Relaxed crystal structures

LuFeO3 (R3c), relaxed in r2SCAN+U:
{"group": "R3c", "cell": {"a": 5.364, "c": 13.917}, "sites": [["Lu", "6a", 0, 0, 0.298], ["Fe", "6a", 0, 0, 0.0168], ["O", "18b", 0.3955, 0.0174, 0.2495]]}

FeCmO3 (R3c), relaxed in r2SCAN+U:
{"group": "R3c", "cell": {"a": 5.549, "c": 13.334}, "sites": [["Cm", "6a", 0, 0, 0.276], ["Fe", "6a", 0, 0, 0.0164], ["O", "18b", 0.4202, 0.0079, 0.2589]]}

TlFeO3 (R3c), relaxed in r2SCAN+U:
{"group": "R3c", "cell": {"a": 5.415, "c": 13.893}, "sites": [["Tl", "6a", 0, 0, 0.298], ["Fe", "6a", 0, 0, 0.0261], ["O", "18b", 0.3989, 0.0125, 0.2644]]}

FeBO3 (R-3c), relaxed in r2SCAN+U:
{"group": "R-3c", "cell": {"a": 4.633, "c": 14.535}, "sites": [["B", "6a", 0, 0, 0.25], ["Fe", "6b", 0, 0, 0], ["O", "18e", 0.2972, 0, 0.25]]}

FeSbO3 (Cmc21), relaxed in r2SCAN+U:
{"group": "Cmc2_1", "cell": {"a": 5.38, "b": 5.431, "c": 9.385}, "sites": [["Fe", "4a", 0, 0.0285, 0], ["Sb", "4a", 0, 0.3936, 0.2911], ["O", "4a", 0, 0.0566, 0.1975], ["O", "8b", 0.2375, 0.2439, 0.4355]]}

FeRhO3 (R3c), relaxed in r2SCAN+U:
{"group": "R3c", "cell": {"a": 5.098, "c": 13.842}, "sites": [["Rh", "6a", 0, 0, 0.3188], ["Fe", "6a", 0, 0, 0.0191], ["O", "18b", 0.3649, 0.0252, 0.2479]]}

FeInO3 (R3c), relaxed in r2SCAN+U:
{"group": "R3c", "cell": {"a": 5.292, "c": 14.029}, "sites": [["In", "6a", 0, 0, 0.302], ["Fe", "6a", 0, 0, 0.0172], ["O", "18b", 0.3843, 0.0188, 0.249]]}
